Relaxed structures from a DFT study of NH2 adsorbed on Mo(110) precovered with 1.1 PhEt per nm²

They can include metastable forms and reference structures, such as a clean host or a free molecule. Learned potentials proposed many of the starting structures, and made any amorphous part.

A slab (C16H22Mo100N), relaxed in rev-vdW-DF2 with the first 50 atoms held:
139
Lattice="13.6343 0 0 -4.5448 12.8545 0 0 0 25" pbc="T T F"
Mo 0 0 6
Mo 2.727 0 6
Mo 5.454 0 6
Mo 8.181 0 6
Mo 10.907 0 6
Mo -0.909 2.571 6
Mo 1.818 2.571 6
Mo 4.545 2.571 6
Mo 7.272 2.571 6
Mo 9.998 2.571 6
Mo -1.818 5.142 6
Mo 0.909 5.142 6
Mo 3.636 5.142 6
Mo 6.363 5.142 6
Mo 9.089 5.142 6
Mo -2.727 7.713 6
Mo 0 7.713 6
Mo 2.727 7.713 6
Mo 5.454 7.713 6
Mo 8.181 7.713 6
Mo -3.636 10.284 6
Mo -0.909 10.284 6
Mo 1.818 10.284 6
Mo 4.545 10.284 6
Mo 7.272 10.284 6
Mo 0.909 1.286 8.226
Mo 3.636 1.286 8.226
Mo 6.363 1.286 8.226
Mo 9.089 1.286 8.226
Mo 11.816 1.286 8.226
Mo 0 3.856 8.226
Mo 2.727 3.856 8.226
Mo 5.454 3.856 8.226
Mo 8.181 3.856 8.226
Mo 10.907 3.856 8.226
Mo -0.909 6.427 8.226
Mo 1.818 6.427 8.226
Mo 4.545 6.427 8.226
Mo 7.272 6.427 8.226
Mo 9.999 6.427 8.226
Mo -1.818 8.998 8.226
Mo 0.909 8.998 8.226
Mo 3.636 8.998 8.226
Mo 6.363 8.998 8.226
Mo 9.089 8.998 8.226
Mo -2.727 11.569 8.226
Mo 0 11.569 8.226
Mo 2.727 11.569 8.226
Mo 5.454 11.569 8.226
Mo 8.181 11.569 8.226
Mo 5.448 0.004 10.447
Mo 10.904 0.001 10.435
Mo 4.535 2.575 10.438
Mo 9.1 5.138 10.438
Mo 2.73 7.712 10.435
Mo 8.186 7.709 10.447
Mo -3.632 10.278 10.444
Mo -0.913 10.289 10.444
Mo 4.545 10.284 10.43
Mo 2.724 0.001 10.452
Mo 13.625 0.006 10.469
Mo -0.904 2.582 10.45
Mo 1.823 2.567 10.469
Mo 7.28 2.573 10.472
Mo 10.011 2.582 10.461
Mo 0.904 5.131 10.45
Mo 3.624 5.131 10.461
Mo 6.354 5.14 10.472
Mo 11.812 5.146 10.469
Mo -2.724 7.712 10.452
Mo 0.009 7.707 10.469
Mo 5.444 7.731 10.453
Mo 1.828 10.284 10.477
Mo 7.261 10.284 10.477
Mo 3.646 12.836 10.453
Mo 6.314 1.248 12.541
Mo 7.32 6.465 12.542
Mo 0.927 1.28 12.592
Mo 3.63 1.283 12.603
Mo 2.77 3.842 12.598
Mo 0 3.857 12.559
Mo 10.864 3.871 12.598
Mo -0.928 6.433 12.592
Mo 10.004 6.43 12.603
Mo -1.822 8.999 12.606
Mo 0.846 9.041 12.606
Mo 6.386 8.978 12.58
Mo 9.113 9.004 12.604
Mo 8.243 11.527 12.605
Mo -2.722 11.569 12.606
Mo -0.023 11.563 12.604
Mo 2.704 11.589 12.579
Mo 9.053 1.3 12.731
Mo 11.806 1.28 12.683
Mo 8.17 3.836 12.68
Mo 5.464 3.877 12.68
Mo 1.828 6.433 12.683
Mo 4.582 6.412 12.732
Mo 3.639 8.977 12.663
Mo 5.45 11.59 12.664
N 6.816 3.857 14.379
C 2.015 8.154 14.578
C 7.077 12.412 14.579
C 10.601 1.786 14.81
C 3.034 5.925 14.811
H 1.128 8.781 14.844
C 3.303 8.802 14.849
C 5.789 11.764 14.849
H 7.963 11.785 14.845
C 11.805 0.99 14.859
C 9.271 1.188 14.913
C 4.364 6.522 14.914
C 1.83 6.722 14.859
C 4.467 7.971 14.866
C 4.624 12.594 14.867
H 6.838 3.029 14.983
H 6.794 4.684 14.984
H 10.683 2.827 15.157
H 2.951 4.884 15.158
H 5.413 8.402 15.215
H 3.678 12.162 15.215
H 0.273 0.963 15.319
H -0.272 6.75 15.315
H 3.324 9.781 15.333
H 5.768 10.784 15.333
H 8.499 1.744 15.448
H -0.513 2.536 15.548
H 0.513 5.177 15.547
H 5.135 5.967 15.451
C 12.981 1.449 15.691
C 0.652 6.264 15.69
C 12.8 1.13 17.182
C 0.83 6.584 17.181
H 12.688 0.047 17.343
H 0.941 7.667 17.341
H 11.902 1.626 17.582
H 1.727 6.088 17.583
H 0.035 1.472 17.764
H -0.041 6.242 17.76

A slab (C16H22Mo100N), relaxed in rev-vdW-DF2 with the first 50 atoms held:
139
Lattice="13.6343 0 0 -4.5448 12.8545 0 0 0 25" pbc="T T F"
Mo 0 0 6
Mo 2.727 0 6
Mo 5.454 0 6
Mo 8.181 0 6
Mo 10.907 0 6
Mo -0.909 2.571 6
Mo 1.818 2.571 6
Mo 4.545 2.571 6
Mo 7.272 2.571 6
Mo 9.998 2.571 6
Mo -1.818 5.142 6
Mo 0.909 5.142 6
Mo 3.636 5.142 6
Mo 6.363 5.142 6
Mo 9.089 5.142 6
Mo -2.727 7.713 6
Mo 0 7.713 6
Mo 2.727 7.713 6
Mo 5.454 7.713 6
Mo 8.181 7.713 6
Mo -3.636 10.284 6
Mo -0.909 10.284 6
Mo 1.818 10.284 6
Mo 4.545 10.284 6
Mo 7.272 10.284 6
Mo 0.909 1.286 8.226
Mo 3.636 1.286 8.226
Mo 6.363 1.286 8.226
Mo 9.089 1.286 8.226
Mo 11.816 1.286 8.226
Mo 0 3.856 8.226
Mo 2.727 3.856 8.226
Mo 5.454 3.856 8.226
Mo 8.181 3.856 8.226
Mo 10.907 3.856 8.226
Mo -0.909 6.427 8.226
Mo 1.818 6.427 8.226
Mo 4.545 6.427 8.226
Mo 7.272 6.427 8.226
Mo 9.999 6.427 8.226
Mo -1.818 8.998 8.226
Mo 0.909 8.998 8.226
Mo 3.636 8.998 8.226
Mo 6.363 8.998 8.226
Mo 9.089 8.998 8.226
Mo -2.727 11.569 8.226
Mo 0 11.569 8.226
Mo 2.727 11.569 8.226
Mo 5.454 11.569 8.226
Mo 8.181 11.569 8.226
Mo 5.448 -0.001 10.449
Mo 4.537 2.574 10.45
Mo 12.724 2.568 10.44
Mo 0.912 5.14 10.435
Mo 9.098 5.141 10.444
Mo 2.724 7.714 10.435
Mo -3.629 10.287 10.448
Mo 1.838 10.281 10.448
Mo 4.551 10.293 10.443
Mo 6.36 12.844 10.444
Mo 2.706 0.014 10.46
Mo 8.18 0.004 10.46
Mo 13.614 0.002 10.45
Mo 1.81 2.593 10.456
Mo 7.264 2.583 10.468
Mo 10.003 2.576 10.47
Mo -1.807 5.14 10.476
Mo 3.631 5.133 10.477
Mo 6.376 5.127 10.459
Mo 0.006 7.69 10.454
Mo 5.444 7.716 10.461
Mo 8.181 7.711 10.453
Mo 10.903 7.715 10.452
Mo -0.888 10.272 10.459
Mo 7.277 10.281 10.471
Mo 6.351 1.242 12.566
Mo 3.659 1.272 12.583
Mo 9.065 1.274 12.578
Mo 2.768 3.814 12.591
Mo 10.842 3.904 12.618
Mo 4.605 6.389 12.603
Mo 9.995 6.428 12.601
Mo -0.936 6.461 12.582
Mo 7.291 6.476 12.561
Mo -1.848 9.015 12.588
Mo 6.378 9.008 12.584
Mo 9.103 9.002 12.611
Mo -2.717 11.554 12.586
Mo -0.019 11.576 12.584
Mo 2.713 11.566 12.585
Mo 5.454 11.568 12.574
Mo 8.203 11.56 12.587
Mo 0.931 1.266 12.733
Mo 11.829 1.293 12.681
Mo 0.001 3.84 12.656
Mo 8.178 3.807 12.701
Mo 5.464 3.895 12.703
Mo 1.815 6.445 12.657
Mo 0.885 9.018 12.736
Mo 3.625 8.989 12.678
N 6.821 3.84 14.4
C 12.076 3.062 14.617
C 3.391 7.237 14.611
C 13.096 0.815 14.834
C 0.903 2.838 14.788
C -0.258 3.689 14.839
C 2.091 6.607 14.836
C 0.93 7.458 14.798
C 2.369 9.483 14.815
C 0.812 1.377 14.907
C 11.917 1.634 14.867
H 11.196 3.691 14.884
H 4.273 6.61 14.875
C 3.549 8.664 14.862
C 1.018 8.918 14.908
H 6.869 3.014 15.004
H 6.778 4.67 15.001
H 1.859 3.268 15.122
H -0.024 7.028 15.138
H 2.466 10.524 15.156
H 8.452 12.63 15.176
H 11.005 1.256 15.331
H -0.201 4.662 15.331
H 2.039 5.637 15.338
H 4.458 9.042 15.332
H 2.856 1.015 15.473
H -1.018 9.275 15.505
H 0.001 10.716 15.506
H -2.715 12.434 15.501
C 1.846 0.657 15.752
C -0.005 9.639 15.764
C 1.616 0.852 17.256
C 0.251 9.456 17.266
H 1.661 1.918 17.528
H 0.216 8.391 17.544
H 1.242 9.843 17.547
H 0.628 0.471 17.556
H 2.38 0.319 17.842
H -0.506 9.988 17.861

A slab (C16H22Mo100N), relaxed in rev-vdW-DF2 with the first 50 atoms held:
139
Lattice="13.6343 0 0 -4.5448 12.8545 0 0 0 25" pbc="T T F"
Mo 0 0 6
Mo 2.727 0 6
Mo 5.454 0 6
Mo 8.181 0 6
Mo 10.907 0 6
Mo -0.909 2.571 6
Mo 1.818 2.571 6
Mo 4.545 2.571 6
Mo 7.272 2.571 6
Mo 9.998 2.571 6
Mo -1.818 5.142 6
Mo 0.909 5.142 6
Mo 3.636 5.142 6
Mo 6.363 5.142 6
Mo 9.089 5.142 6
Mo -2.727 7.713 6
Mo 0 7.713 6
Mo 2.727 7.713 6
Mo 5.454 7.713 6
Mo 8.181 7.713 6
Mo -3.636 10.284 6
Mo -0.909 10.284 6
Mo 1.818 10.284 6
Mo 4.545 10.284 6
Mo 7.272 10.284 6
Mo 0.909 1.286 8.226
Mo 3.636 1.286 8.226
Mo 6.363 1.286 8.226
Mo 9.089 1.286 8.226
Mo 11.816 1.286 8.226
Mo 0 3.856 8.226
Mo 2.727 3.856 8.226
Mo 5.454 3.856 8.226
Mo 8.181 3.856 8.226
Mo 10.907 3.856 8.226
Mo -0.909 6.427 8.226
Mo 1.818 6.427 8.226
Mo 4.545 6.427 8.226
Mo 7.272 6.427 8.226
Mo 9.999 6.427 8.226
Mo -1.818 8.998 8.226
Mo 0.909 8.998 8.226
Mo 3.636 8.998 8.226
Mo 6.363 8.998 8.226
Mo 9.089 8.998 8.226
Mo -2.727 11.569 8.226
Mo 0 11.569 8.226
Mo 2.727 11.569 8.226
Mo 5.454 11.569 8.226
Mo 8.181 11.569 8.226
Mo 0.005 0.004 10.445
Mo 8.191 0.013 10.44
Mo 4.528 2.573 10.441
Mo -1.815 5.138 10.44
Mo 3.644 5.128 10.447
Mo 0.001 7.712 10.434
Mo 5.453 7.708 10.433
Mo 8.178 7.715 10.447
Mo 1.816 10.282 10.438
Mo 9.992 10.288 10.448
Mo 5.469 -0.001 10.459
Mo 1.796 2.583 10.457
Mo 7.254 2.584 10.482
Mo 9.989 2.57 10.454
Mo 12.701 2.572 10.455
Mo 6.373 5.132 10.463
Mo 9.111 5.133 10.474
Mo 0.905 5.161 10.458
Mo -2.716 7.711 10.48
Mo 2.715 7.712 10.473
Mo -0.903 10.264 10.457
Mo 4.537 10.29 10.467
Mo 7.27 10.284 10.454
Mo -1.801 12.845 10.457
Mo 6.373 12.851 10.47
Mo 0.922 1.262 12.579
Mo 3.621 1.308 12.58
Mo 6.321 1.254 12.559
Mo 9.084 1.285 12.559
Mo 11.841 1.278 12.591
Mo 2.777 3.841 12.587
Mo 1.852 6.394 12.578
Mo 4.566 6.435 12.592
Mo 7.277 6.483 12.558
Mo 9.953 6.467 12.608
Mo -1.849 9.027 12.58
Mo 3.697 8.954 12.605
Mo 6.364 9.013 12.602
Mo 9.088 9.012 12.607
Mo -2.759 11.581 12.586
Mo 5.476 11.563 12.596
Mo 8.186 11.564 12.61
Mo 0.031 3.827 12.721
Mo 8.159 3.808 12.679
Mo 5.449 3.901 12.697
Mo 10.9 3.875 12.72
Mo -0.892 6.409 12.664
Mo 0.903 9.024 12.663
Mo -0.041 11.585 12.733
Mo 2.728 11.556 12.678
N 6.793 3.892 14.387
C 11.173 5.595 14.584
C 2.525 9.833 14.571
C 12.205 3.363 14.782
C -1.171 6.244 14.85
C 1.232 9.196 14.849
H 3.406 9.197 14.837
C 1.527 12.069 14.821
C -0.105 3.967 14.899
C 10.994 4.16 14.881
C -0.006 5.413 14.857
H 10.291 6.22 14.866
C 0.076 10.04 14.879
C 2.724 11.264 14.856
C 0.196 11.483 14.922
H 6.835 3.079 15.01
H 6.721 4.732 14.971
H 12.13 2.323 15.135
H 6.164 0.255 15.164
H 0.945 5.846 15.193
H -0.874 9.618 15.227
H -1.145 7.224 15.331
H 1.205 8.219 15.336
H 4.833 11.229 15.291
H 0.694 3.399 15.379
H -0.599 12.062 15.397
H 4.053 12.799 15.543
H 9.713 2.663 15.735
H 9.004 4.283 15.663
C 3.911 11.712 15.679
C 9.937 3.737 15.878
C 3.751 11.379 17.169
C 10.377 4 17.324
H 3.645 10.294 17.321
H 10.588 5.069 17.483
H 11.292 3.438 17.567
H 2.856 11.867 17.585
H 4.625 11.719 17.742
H 9.594 3.699 18.036

A slab (C16H22Mo100N), relaxed in rev-vdW-DF2 with the first 50 atoms held:
139
Lattice="13.6343 0 0 -4.5448 12.8545 0 0 0 25" pbc="T T F"
Mo 0 0 6
Mo 2.727 0 6
Mo 5.454 0 6
Mo 8.181 0 6
Mo 10.907 0 6
Mo -0.909 2.571 6
Mo 1.818 2.571 6
Mo 4.545 2.571 6
Mo 7.272 2.571 6
Mo 9.998 2.571 6
Mo -1.818 5.142 6
Mo 0.909 5.142 6
Mo 3.636 5.142 6
Mo 6.363 5.142 6
Mo 9.089 5.142 6
Mo -2.727 7.713 6
Mo 0 7.713 6
Mo 2.727 7.713 6
Mo 5.454 7.713 6
Mo 8.181 7.713 6
Mo -3.636 10.284 6
Mo -0.909 10.284 6
Mo 1.818 10.284 6
Mo 4.545 10.284 6
Mo 7.272 10.284 6
Mo 0.909 1.286 8.226
Mo 3.636 1.286 8.226
Mo 6.363 1.286 8.226
Mo 9.089 1.286 8.226
Mo 11.816 1.286 8.226
Mo 0 3.856 8.226
Mo 2.727 3.856 8.226
Mo 5.454 3.856 8.226
Mo 8.181 3.856 8.226
Mo 10.907 3.856 8.226
Mo -0.909 6.427 8.226
Mo 1.818 6.427 8.226
Mo 4.545 6.427 8.226
Mo 7.272 6.427 8.226
Mo 9.999 6.427 8.226
Mo -1.818 8.998 8.226
Mo 0.909 8.998 8.226
Mo 3.636 8.998 8.226
Mo 6.363 8.998 8.226
Mo 9.089 8.998 8.226
Mo -2.727 11.569 8.226
Mo 0 11.569 8.226
Mo 2.727 11.569 8.226
Mo 5.454 11.569 8.226
Mo 8.181 11.569 8.226
Mo 5.45 0.006 10.444
Mo 10.909 0.001 10.432
Mo 4.532 2.579 10.45
Mo 12.719 2.574 10.441
Mo 2.719 7.701 10.447
Mo 5.433 7.712 10.447
Mo 10.902 7.71 10.449
Mo -3.631 10.281 10.448
Mo 4.548 10.282 10.435
Mo -1.814 12.852 10.444
Mo 8.194 -0.001 10.466
Mo 13.624 0.001 10.477
Mo 1.805 2.577 10.472
Mo 7.258 2.584 10.46
Mo 10.002 2.562 10.461
Mo -1.798 5.141 10.458
Mo 3.647 5.128 10.47
Mo 6.378 5.133 10.459
Mo 9.122 5.128 10.455
Mo 0.92 5.151 10.452
Mo -0.009 7.716 10.47
Mo 8.163 7.722 10.458
Mo -0.908 10.284 10.452
Mo 1.827 10.277 10.47
Mo 7.264 10.304 10.46
Mo 7.302 6.455 12.542
Mo 0.969 1.247 12.605
Mo 6.34 1.245 12.564
Mo 3.633 1.292 12.597
Mo 9.053 1.301 12.569
Mo 2.764 3.848 12.6
Mo -0.93 6.437 12.592
Mo 1.818 6.426 12.562
Mo 4.583 6.417 12.584
Mo 9.996 6.454 12.582
Mo -1.824 9.008 12.612
Mo 0.883 9.005 12.595
Mo 9.13 9 12.586
Mo 8.211 11.541 12.582
Mo -2.713 11.568 12.606
Mo -0.011 11.559 12.603
Mo 2.671 11.601 12.602
Mo 11.809 1.309 12.665
Mo -0.011 3.849 12.684
Mo 8.15 3.821 12.677
Mo 5.458 3.894 12.706
Mo 10.855 3.881 12.736
Mo 3.642 9.007 12.681
Mo 6.386 8.982 12.732
Mo 5.46 11.546 12.664
N 6.821 3.851 14.402
C -0.197 2.138 14.574
C 3.832 10.723 14.577
H 0.688 1.508 14.839
C -1.211 4.368 14.822
C 4.846 8.49 14.809
H 2.947 11.352 14.843
C 12.149 1.493 14.854
C 10.989 2.327 14.89
C -0.009 3.57 14.86
C 11.097 3.771 14.925
C 6.172 9.088 14.922
C 3.642 9.289 14.855
C 6.281 10.531 14.892
C 5.122 11.366 14.855
H 6.854 3.021 15.003
H 6.757 4.679 15.003
H 4.758 7.446 15.145
H 10.043 1.895 15.235
H -1.126 5.411 15.161
H 7.229 10.959 15.239
H 12.13 0.512 15.335
H 2.098 3.542 15.302
H 1.539 9.318 15.313
H 5.143 12.348 15.331
H 10.299 4.345 15.401
H 6.972 8.514 15.395
H 2.325 7.746 15.547
H 1.312 5.112 15.551
C 1.174 4.024 15.686
C 2.465 8.833 15.688
C 1.007 3.692 17.176
C 2.642 9.156 17.178
H 0.9 2.607 17.329
H 2.751 10.24 17.335
H 0.111 4.182 17.587
H 3.54 8.664 17.581
H 1.879 4.033 17.753
H 1.772 8.815 17.758
